Relaxed point defects in Ti5Al2C3 (R-3m)

Each is one defect in a periodic cell, named by the atoms that it adds and removes. Nearby atoms may have rearranged, and its site needn't be the most stable one. Unless it was free, the lattice is the bulk crystal's, which may come from another functional.

Ir in place of one Al atom (Al17C27IrTi45), relaxed in PBEsol:
90
Lattice="-3.0453 3.5164 16.0715 -7.6133 -4.3955 16.0715 -1.5227 -0.8791 32.1429" pbc="T T T"
Ti -3.046 -1.758 6.913
Ti -1.488 0.863 6.882
C -1.518 -0.876 8.044
Al -3.038 -1.754 11.44
Al -1.524 0.883 11.442
Ti -4.565 -2.636 13.725
Ti -3.044 0 13.725
C -6.088 -3.515 14.793
C -4.565 -0.879 14.796
C -1.522 -0.879 14.797
C -3.044 1.758 14.794
Ti -7.612 -4.395 16.069
Ti -6.085 -1.761 16.077
Ti -3.044 -1.757 16.091
Ti -4.561 0.879 16.077
Ti -1.525 0.878 16.078
C -4.568 -2.638 17.371
C -3.043 0.003 17.371
Ti -6.118 -3.532 18.441
Ti -4.572 -0.875 18.442
Ti -1.514 -0.874 18.442
Ti -3.043 1.791 18.442
Ir -7.609 -4.393 20.675
Al -6.174 -1.83 20.704
Al -3.04 -1.755 20.704
Al -4.547 0.995 20.705
Ti -4.574 -0.871 22.947
Ti -1.508 -0.871 22.947
Ti -6.119 -3.533 22.954
Ti -7.609 -0.872 22.983
Ti -3.042 1.797 22.954
C -7.61 -2.636 24.115
C -4.567 -2.637 24.084
C -6.085 0.001 24.11
C -3.041 0.006 24.084
Ti -6.081 -1.758 25.241
Ti -3.041 -1.756 25.219
Ti -4.558 0.878 25.241
Ti -7.609 -4.393 25.26
Al -6.085 -3.513 27.514
Al -7.609 -0.88 27.51
Al -4.559 -0.881 27.508
Al -1.526 -0.881 27.508
Al -3.043 1.755 27.514
Ti -7.614 -4.396 29.796
Ti -9.135 -1.758 29.794
Ti -6.089 -1.756 29.797
Ti -3.043 -1.757 29.795
Ti -4.567 0.88 29.797
C -7.613 -2.636 30.865
C -4.565 -2.635 30.864
C -6.089 0.003 30.868
C -3.045 0.002 30.866
Ti -6.089 -3.516 32.14
Ti -7.613 -0.873 32.149
Ti -4.565 -0.873 32.149
Ti -3.047 1.756 32.149
C -7.613 -4.395 33.426
C -9.133 -1.757 33.418
C -6.089 -1.755 33.426
C -3.044 -1.757 33.418
C -4.564 0.879 33.443
Ti -7.609 -2.638 34.483
Ti -4.568 -2.637 34.483
Ti -6.089 -0.006 34.513
Ti -3.015 -0.015 34.513
Al -6.086 -3.514 36.777
Al -9.151 -3.406 36.776
Al -7.717 -0.916 36.776
Al -4.457 -0.919 36.777
Ti -6.087 -0.01 39.019
Ti -7.605 -2.638 39.054
C -7.612 -4.395 40.181
C -9.133 -1.756 40.186
C -6.087 -1.753 40.181
C -4.561 0.879 40.156
Ti -9.137 -3.518 41.313
Ti -6.086 -3.514 41.323
Ti -7.608 -0.871 41.312
Ti -4.564 -0.87 41.313
Al -7.612 -2.634 43.581
Al -6.087 0.009 43.58
Ti -9.135 -3.516 45.865
Ti -7.61 -0.879 45.868
C -9.134 -1.759 46.936
C -9.134 -3.515 49.49
C -7.61 -0.879 49.497
Ti -9.134 -1.754 50.555
Al -10.571 -2.706 52.847
Ti -10.66 -2.637 57.384
